Relaxed crystal structures

Ca5Ta4O15 (P-3c1), relaxed in HSE06:
{"group": "P-3c1", "cell": {"a": 5.483, "c": 23.273}, "sites": [["Ca", "2b", 0, 0, 0], ["Ca", "4d", "1/3", "2/3", 0.1173], ["Ca", "4d", "1/3", "2/3", 0.268], ["Ta", "4c", 0, 0, 0.1564], ["Ta", "4d", "1/3", "2/3", 0.4477], ["O", "6e", 0.5, 0, 0], ["O", "12g", 0.0718, 0.3362, 0.1925], ["O", "12g", 0.0982, 0.3228, 0.9047]]}

Pb5Ta4O15 (P-3m1), relaxed in HSE06:
{"group": "P-3m1", "cell": {"a": 5.695, "c": 11.577}, "sites": [["Pb", "1a", 0, 0, 0], ["Pb", "2d", "1/3", "2/3", 0.7686], ["Pb", "2d", "1/3", "2/3", 0.4581], ["Ta", "2c", 0, 0, 0.3094], ["Ta", "2d", "1/3", "2/3", 0.102], ["O", "3e", 0.5, 0, 0], ["O", "6i", 0.165, 0.835, 0.1924], ["O", "6i", 0.1675, 0.8325, 0.6114]]}

Sn5Ta4O15 (P-3m1), relaxed in r2SCAN:
{"group": "P-3m1", "cell": {"a": 5.631, "c": 13.377}, "sites": [["Sn", "1a", 0, 0, 0], ["Sn", "2d", "1/3", "2/3", 0.7971], ["Sn", "2d", "1/3", "2/3", 0.5624], ["Ta", "2c", 0, 0, 0.2661], ["Ta", "2d", "1/3", "2/3", 0.0885], ["O", "3e", 0.5, 0, 0], ["O", "6i", 0.1624, 0.8376, 0.1668], ["O", "6i", 0.1719, 0.8281, 0.6647]]}

Ca5Sb4O15 (P-3c1), relaxed in HSE06:
{"group": "P-3c1", "cell": {"a": 5.504, "c": 22.594}, "sites": [["Ca", "2a", 0, 0, 0.25], ["Ca", "4d", "1/3", "2/3", 0.1312], ["Ca", "4d", "1/3", "2/3", 0.4824], ["Sb", "4c", 0, 0, 0.4038], ["Sb", "4d", "1/3", "2/3", 0.3006], ["O", "6f", 0.5777, 0, 0.25], ["O", "12g", 0.073, 0.3165, 0.3421], ["O", "12g", 0.9397, 0.6635, 0.4415]]}

Mn5Ta4O15 (P3c1), relaxed in HSE06:
{"group": "P3c1", "cell": {"a": 5.25, "c": 22.928}, "sites": [["Mn", "2a", 0, 0, 0.272], ["Mn", "2b", "1/3", "2/3", 0.1254], ["Mn", "2c", "2/3", "1/3", 0.3825], ["Mn", "2b", "1/3", "2/3", 0.4919], ["Mn", "2c", "2/3", "1/3", 0.0183], ["Ta", "2a", 0, 0, 0.4128], ["Ta", "2a", 0, 0, 0.0974], ["Ta", "2b", "1/3", "2/3", 0.3042], ["Ta", "2c", "2/3", "1/3", 0.2003], ["O", "6d", 0.6125, 0, 0.2543], ["O", "6d", 0.0461, 0.3219, 0.3505], ["O", "6d", 0.3307, 0.0474, 0.1559], ["O", "6d", 0.9647, 0.6631, 0.4499], ["O", "6d", 0.6656, 0.9642, 0.0579]]}

Mg5Ta4O15 (P3c1), relaxed in HSE06:
{"group": "P3c1", "cell": {"a": 5.128, "c": 22.687}, "sites": [["Mg", "2a", 0, 0, 0.277], ["Mg", "2b", "1/3", "2/3", 0.1115], ["Mg", "2c", "2/3", "1/3", 0.3805], ["Mg", "2b", "1/3", "2/3", 0.4867], ["Mg", "2c", "2/3", "1/3", 0.0095], ["Ta", "2a", 0, 0, 0.4087], ["Ta", "2a", 0, 0, 0.0895], ["Ta", "2b", "1/3", "2/3", 0.2962], ["Ta", "2c", "2/3", "1/3", 0.1924], ["O", "6d", 0.6309, 0.0001, 0.2478], ["O", "6d", 0.0303, 0.3171, 0.3446], ["O", "6d", 0.3333, 0.0313, 0.147], ["O", "6d", 0.9672, 0.6535, 0.4446], ["O", "6d", 0.6585, 0.9657, 0.0491]]}

Mg5Nb4O15 (P-3), relaxed in r2SCAN:
{"group": "P-3", "cell": {"a": 5.136, "c": 22.712}, "sites": [["Mg", "2c", 0, 0, 0.2813], ["Mg", "2d", "1/3", "2/3", 0.1147], ["Mg", "2d", "2/3", "1/3", 0.3817], ["Mg", "2d", "1/3", "2/3", 0.4891], ["Mg", "2d", "2/3", "1/3", 0.0119], ["Nb", "2c", 0, 0, 0.4117], ["Nb", "2c", 0, 0, 0.0907], ["Nb", "2d", "1/3", "2/3", 0.2979], ["Nb", "2d", "2/3", "1/3", 0.1942], ["O", "6g", 0.633, -0.0007, 0.2506], ["O", "6g", 0.0283, 0.3168, 0.3478], ["O", "6g", 0.3343, 0.0304, 0.1496], ["O", "6g", 0.9675, 0.6535, 0.4481], ["O", "6g", 0.6569, 0.966, 0.0518]]}

Ni5Nb4O15 (P-3), relaxed in HSE06:
{"group": "P-3", "cell": {"a": 5.06, "c": 22.915}, "sites": [["Ni", "2c", 0, 0, 0.2877], ["Ni", "2d", "1/3", "2/3", 0.1101], ["Ni", "2d", "2/3", "1/3", 0.3864], ["Ni", "2d", "1/3", "2/3", 0.4923], ["Ni", "2d", "2/3", "1/3", 0.0085], ["Nb", "2c", 0, 0, 0.4104], ["Nb", "2c", 0, 0, 0.0921], ["Nb", "2d", "1/3", "2/3", 0.2952], ["Nb", "2d", "2/3", "1/3", 0.1937], ["O", "6g", 0.6371, 0.0001, 0.2501], ["O", "6g", 0.0253, 0.3199, 0.3482], ["O", "6g", 0.3343, 0.0274, 0.1494], ["O", "6g", 0.975, 0.6564, 0.4485], ["O", "6g", 0.6603, 0.9744, 0.0515]]}

Ni5Ta4O15 (P-3), relaxed in HSE06:
{"group": "P-3", "cell": {"a": 5.071, "c": 22.936}, "sites": [["Ni", "2c", 0, 0, 0.2867], ["Ni", "2d", "1/3", "2/3", 0.1094], ["Ni", "2d", "2/3", "1/3", 0.3873], ["Ni", "2d", "1/3", "2/3", 0.4921], ["Ni", "2d", "2/3", "1/3", 0.0086], ["Ta", "2c", 0, 0, 0.4098], ["Ta", "2c", 0, 0, 0.0926], ["Ta", "2d", "1/3", "2/3", 0.2956], ["Ta", "2d", "2/3", "1/3", 0.1937], ["O", "6g", 0.6371, 0.0011, 0.2502], ["O", "6g", 0.0263, 0.3198, 0.3482], ["O", "6g", 0.3329, 0.0269, 0.1495], ["O", "6g", 0.974, 0.6554, 0.4483], ["O", "6g", 0.6594, 0.9739, 0.0515]]}

NiNb2O6 (P42/mnm), relaxed in HSE06:
{"group": "P4_2/mnm", "cell": {"a": 4.725, "c": 9.056}, "sites": [["Ni", "2a", 0, 0, 0], ["Nb", "4e", 0, 0, 0.3312], ["O", "4f", 0.3113, 0.3113, 0], ["O", "8j", 0.2972, 0.2972, 0.3253]]}

Ni5Sb4O15 (P-3), relaxed in r2SCAN:
{"group": "P-3", "cell": {"a": 5.135, "c": 22.468}, "sites": [["Ni", "2c", 0, 0, 0.2832], ["Ni", "2d", "1/3", "2/3", 0.1073], ["Ni", "2d", "2/3", "1/3", 0.3688], ["Ni", "2c", 0, 0, 0.3997], ["Ni", "2d", "2/3", "1/3", 0.0107], ["Sb", "2d", "1/3", "2/3", 0.4906], ["Sb", "2c", 0, 0, 0.0937], ["Sb", "2d", "1/3", "2/3", 0.2936], ["Sb", "2d", "2/3", "1/3", 0.1928], ["O", "6g", 0.6463, 0.0058, 0.2473], ["O", "6g", 0.0261, 0.3249, 0.3443], ["O", "6g", 0.3245, 0.0144, 0.1484], ["O", "6g", 0.9757, 0.6359, 0.4512], ["O", "6g", 0.651, 0.9704, 0.0512]]}

Ni5Ta4O15 (R-3), relaxed in r2SCAN:
{"group": "R-3", "cell": {"a": 5.091, "c": 70.582}, "sites": [["Ni", "6c", 0, 0, 0.3312], ["Ni", "6c", 0, 0, 0.3705], ["Ni", "6c", 0, 0, 0.4314], ["Ni", "6c", 0, 0, 0.1304], ["Ni", "6c", 0, 0, 0.1692], ["Ta", "6c", 0, 0, 0.0284], ["Ta", "6c", 0, 0, 0.0682], ["Ta", "6c", 0, 0, 0.2329], ["Ta", "6c", 0, 0, 0.4709], ["O", "18f", 0.6541, 0.9808, 0.0167], ["O", "18f", 0.2678, 0.9644, 0.0505], ["O", "18f", 0.976, 0.6641, 0.0858], ["O", "18f", 0.3577, 0.9875, 0.1177], ["O", "18f", 0.3081, 0.3214, 0.1501]]}

Ni5Sb4O15 (P-3), relaxed in HSE06:
{"group": "P-3", "cell": {"a": 5.111, "c": 22.382}, "sites": [["Ni", "2c", 0, 0, 0.2812], ["Ni", "2d", "1/3", "2/3", 0.1093], ["Ni", "2d", "2/3", "1/3", 0.3873], ["Ni", "2d", "1/3", "2/3", 0.4905], ["Ni", "2d", "2/3", "1/3", 0.0102], ["Sb", "2c", 0, 0, 0.4083], ["Sb", "2c", 0, 0, 0.0943], ["Sb", "2d", "1/3", "2/3", 0.2967], ["Sb", "2d", "2/3", "1/3", 0.1938], ["O", "6g", 0.6391, 0.0056, 0.2504], ["O", "6g", 0.0244, 0.3154, 0.347], ["O", "6g", 0.3219, 0.0167, 0.1513], ["O", "6g", 0.9698, 0.6479, 0.447], ["O", "6g", 0.6529, 0.9719, 0.053]]}

Ni5Sb4O15 (P3c1), relaxed in HSE06:
{"group": "P3c1", "cell": {"a": 5.108, "c": 22.389}, "sites": [["Ni", "2a", 0, 0, 0.2812], ["Ni", "2b", "1/3", "2/3", 0.1084], ["Ni", "2c", "2/3", "1/3", 0.3867], ["Ni", "2b", "1/3", "2/3", 0.4906], ["Ni", "2c", "2/3", "1/3", 0.0107], ["Sb", "2a", 0, 0, 0.4091], ["Sb", "2a", 0, 0, 0.0948], ["Sb", "2b", "1/3", "2/3", 0.297], ["Sb", "2c", "2/3", "1/3", 0.1947], ["O", "6d", 0.6379, 0.0021, 0.2482], ["O", "6d", 0.0235, 0.3136, 0.345], ["O", "6d", 0.3263, 0.0199, 0.149], ["O", "6d", 0.9708, 0.6451, 0.4448], ["O", "6d", 0.6556, 0.9706, 0.0507]]}

Ni5Sb4O15 (P21), relaxed in HSE06:
{"group": "P2_1", "cell": {"a": 11.802, "b": 9.982, "c": 5.327, "beta": 111.66}, "sites": [["Ni", "2a", 0.9543, 0.25, 0.6255], ["Ni", "2a", 0.2655, 0.2521, 0.6071], ["Ni", "2a", 0.5947, 0.2428, 0.6209], ["Ni", "2a", 0.623, 0.9328, 0.7326], ["Ni", "2a", 0.9574, 0.5672, 0.7332], ["Sb", "2a", 0.9545, 0.9378, 0.7309], ["Sb", "2a", 0.2833, 0.9301, 0.7107], ["Sb", "2a", 0.2873, 0.5578, 0.7265], ["Sb", "2a", 0.6187, 0.5631, 0.7159], ["O", "2a", 0.0807, 0.2624, 0.4559], ["O", "2a", 0.4066, 0.2373, 0.461], ["O", "2a", 0.7349, 0.2464, 0.4466], ["O", "2a", 0.9963, 0.1123, 0.8884], ["O", "2a", 0.3087, 0.1083, 0.8965], ["O", "2a", 0.651, 0.1138, 0.9081], ["O", "2a", 0.9909, 0.3858, 0.9015], ["O", "2a", 0.3221, 0.3829, 0.8869], ["O", "2a", 0.6409, 0.3857, 0.9023], ["O", "2a", 0.8934, 0.0608, 0.3784], ["O", "2a", 0.2311, 0.0482, 0.3742], ["O", "2a", 0.5592, 0.0694, 0.3662], ["O", "2a", 0.8911, 0.421, 0.3614], ["O", "2a", 0.2287, 0.4484, 0.3735], ["O", "2a", 0.5671, 0.4376, 0.3827]]}
